Relaxed structures from a DFT study of HfF4 adsorbed on TiN(111), with a full layer of O in the places of the next N, and H on one O in three

They can include metastable forms and reference structures, such as a clean host or a free molecule. Learned potentials proposed many of the starting structures, and made any amorphous part.

A slab (F4H4HfN36O24Ti48), relaxed in rev-vdW-DF2 with the first 48 atoms held:
117
Lattice="10.362 0 0 -5.181 8.9737 0 0 0 31.0434" pbc="T T F"
O 1.727 0 5.007
O 6.908 0 5.007
O -0.863 1.496 5.007
O 4.317 1.496 5.007
O 1.727 2.991 5.007
O 6.908 2.991 5.007
O -0.863 4.487 5.007
O 4.317 4.487 5.007
O -3.454 5.982 5.007
O 1.727 5.982 5.007
O -0.863 7.479 5.007
O 4.317 7.479 5.007
Ti 3.454 0 5.958
Ti 8.635 0 5.958
Ti 0.863 1.496 5.958
Ti 6.045 1.496 5.958
Ti -1.727 2.991 5.958
Ti 3.454 2.991 5.958
Ti 0.863 4.487 5.958
Ti 6.045 4.487 5.958
Ti -1.727 5.982 5.958
Ti 3.454 5.982 5.958
Ti -4.317 7.479 5.958
Ti 0.863 7.479 5.958
N 0 0 7.18
N 5.181 0 7.18
N 2.591 1.496 7.18
N 7.772 1.496 7.18
N 0 2.991 7.18
N 5.181 2.991 7.18
N -2.591 4.487 7.18
N 2.591 4.487 7.18
N 0 5.982 7.18
N 5.181 5.982 7.18
N -2.591 7.479 7.18
N 2.591 7.479 7.18
Ti 1.727 0 8.401
Ti 6.908 0 8.401
Ti -0.863 1.496 8.401
Ti 4.317 1.496 8.401
Ti 1.727 2.991 8.401
Ti 6.908 2.991 8.401
Ti -0.863 4.487 8.401
Ti 4.317 4.487 8.401
Ti -3.454 5.982 8.401
Ti 1.727 5.982 8.401
Ti -0.863 7.479 8.401
Ti 4.317 7.479 8.401
N 0.86 1.498 9.631
N 6.043 1.502 9.629
N -1.723 2.995 9.63
N 3.457 2.991 9.628
N 0.865 4.483 9.629
N 6.042 4.486 9.627
N -1.727 5.987 9.628
N 3.454 5.986 9.63
N -4.315 7.478 9.629
N 0.869 7.478 9.629
N -1.731 8.97 9.628
N 3.451 8.972 9.626
Ti 5.181 0 10.845
Ti 2.588 1.499 10.849
Ti -0.003 5.978 10.849
Ti 7.775 1.496 10.85
Ti 0.002 2.994 10.871
Ti 5.181 3.001 10.878
Ti 2.598 4.488 10.858
Ti 7.767 4.491 10.856
Ti 5.18 5.983 10.851
Ti -2.594 7.477 10.875
Ti 2.597 7.478 10.876
Ti 5.179 8.966 10.856
N -0.859 1.506 12.086
N 4.321 1.503 12.081
N 1.714 2.991 12.088
N 6.899 2.99 12.08
N -0.855 4.476 12.088
N 4.323 4.479 12.084
N -3.45 5.99 12.083
N 1.73 5.99 12.08
N -0.874 7.479 12.082
N 4.308 7.479 12.084
N -3.448 8.966 12.08
N 1.733 8.966 12.082
Ti 3.48 5.929 13.249
Ti 3.492 0.067 13.282
Ti 8.671 0.068 13.279
Ti 0.896 1.42 13.276
Ti 6.082 1.433 13.275
Ti 3.379 2.989 13.272
Ti 8.552 3.005 13.277
Ti 6.078 4.534 13.253
Ti 0.916 4.555 13.283
Ti -1.686 5.921 13.273
Ti 0.79 7.481 13.275
Ti 5.987 7.487 13.251
O 2.586 1.492 14.287
O 7.771 1.496 14.286
O 2.601 4.487 14.301
O 7.763 4.495 14.301
O 0.001 5.979 14.286
O -0.002 8.972 14.281
O 5.175 8.961 14.301
O -0.001 2.989 14.412
O 5.18 2.973 14.361
O -2.577 7.485 14.361
O 2.575 7.484 14.361
O 5.181 5.981 14.479
H 5.179 3.116 15.345
H -2.705 7.41 15.344
H 2.698 7.408 15.344
H -0.003 2.983 15.387
F 5.173 4.033 16.674
Hf 5.179 5.98 16.722
F -3.494 6.95 16.673
F 3.494 6.956 16.674
F 5.18 5.981 18.628

A slab (F4H4HfN36O24Ti48), relaxed in vdW-DF2 with the first 48 atoms held:
117
Lattice="10.6041 0 0 -5.3021 9.1834 0 0 0 31.7688" pbc="T T F"
O 1.768 0 5.124
O 7.069 0 5.124
O -0.883 1.531 5.124
O 4.418 1.531 5.124
O 1.768 3.061 5.124
O 7.069 3.061 5.124
O -0.883 4.592 5.124
O 4.418 4.592 5.124
O -3.535 6.122 5.124
O 1.768 6.122 5.124
O -0.883 7.653 5.124
O 4.418 7.653 5.124
Ti 3.534 0 6.098
Ti 8.837 0 6.098
Ti 0.883 1.531 6.098
Ti 6.186 1.531 6.098
Ti -1.768 3.061 6.098
Ti 3.534 3.061 6.098
Ti 0.883 4.592 6.098
Ti 6.186 4.592 6.098
Ti -1.768 6.122 6.098
Ti 3.534 6.122 6.098
Ti -4.418 7.653 6.098
Ti 0.883 7.653 6.098
N 0 0 7.348
N 5.302 0 7.348
N 2.651 1.531 7.348
N 7.953 1.531 7.348
N 0 3.061 7.348
N 5.302 3.061 7.348
N -2.651 4.592 7.348
N 2.651 4.592 7.348
N 0 6.122 7.348
N 5.302 6.122 7.348
N -2.651 7.653 7.348
N 2.651 7.653 7.348
Ti 1.768 0 8.597
Ti 7.069 0 8.597
Ti -0.883 1.531 8.597
Ti 4.418 1.531 8.597
Ti 1.768 3.061 8.597
Ti 7.069 3.061 8.597
Ti -0.883 4.592 8.597
Ti 4.418 4.592 8.597
Ti -3.535 6.122 8.597
Ti 1.768 6.122 8.597
Ti -0.883 7.653 8.597
Ti 4.418 7.653 8.597
N 0.88 1.533 9.855
N 6.184 1.537 9.852
N -1.763 3.065 9.853
N 3.539 3.061 9.851
N 0.885 4.587 9.853
N 6.183 4.59 9.851
N -1.768 6.127 9.852
N 3.535 6.127 9.853
N -4.415 7.652 9.853
N 0.89 7.653 9.852
N -1.771 9.179 9.851
N 3.532 9.181 9.85
Ti 5.303 -0.001 11.086
Ti 2.649 1.536 11.091
Ti 7.958 1.53 11.093
Ti 0.003 3.065 11.13
Ti 5.303 3.072 11.139
Ti 2.661 4.593 11.104
Ti 7.947 4.596 11.104
Ti -0.005 6.117 11.092
Ti 5.302 6.122 11.092
Ti -2.655 7.652 11.137
Ti 2.659 7.652 11.137
Ti 5.301 9.173 11.103
N -0.879 1.539 12.368
N 4.421 1.537 12.36
N 1.756 3.061 12.369
N 7.062 3.06 12.362
N -0.877 4.582 12.37
N 4.425 4.587 12.367
N -3.535 6.128 12.367
N 1.769 6.128 12.361
N -0.893 7.652 12.361
N 4.412 7.651 12.368
N -3.53 9.177 12.361
N 1.773 9.177 12.361
Ti 3.58 0.078 13.592
Ti 8.879 0.082 13.593
Ti 0.922 1.442 13.588
Ti 6.23 1.456 13.584
Ti 3.446 3.058 13.586
Ti 8.739 3.078 13.59
Ti 0.946 4.672 13.596
Ti 6.222 4.652 13.568
Ti -1.717 6.049 13.587
Ti 3.572 6.06 13.563
Ti 0.797 7.657 13.585
Ti 6.116 7.657 13.565
O 2.648 1.526 14.595
O 7.952 1.532 14.594
O -2.657 4.602 14.609
O 2.662 4.589 14.609
O 0.002 6.12 14.595
O -0.001 9.182 14.588
O 5.294 9.172 14.61
O 5.3 3.037 14.673
O -0.001 3.059 14.725
O -2.632 7.662 14.674
O 2.632 7.663 14.672
O 5.303 6.121 14.804
H 2.729 7.603 15.649
H -0.003 3.054 15.696
H 5.301 3.148 15.651
H -2.73 7.602 15.651
F 5.286 4.149 17.037
F -3.587 7.095 17.038
F 3.603 7.119 17.036
Hf 5.303 6.121 17.112
F 5.303 6.121 19.048
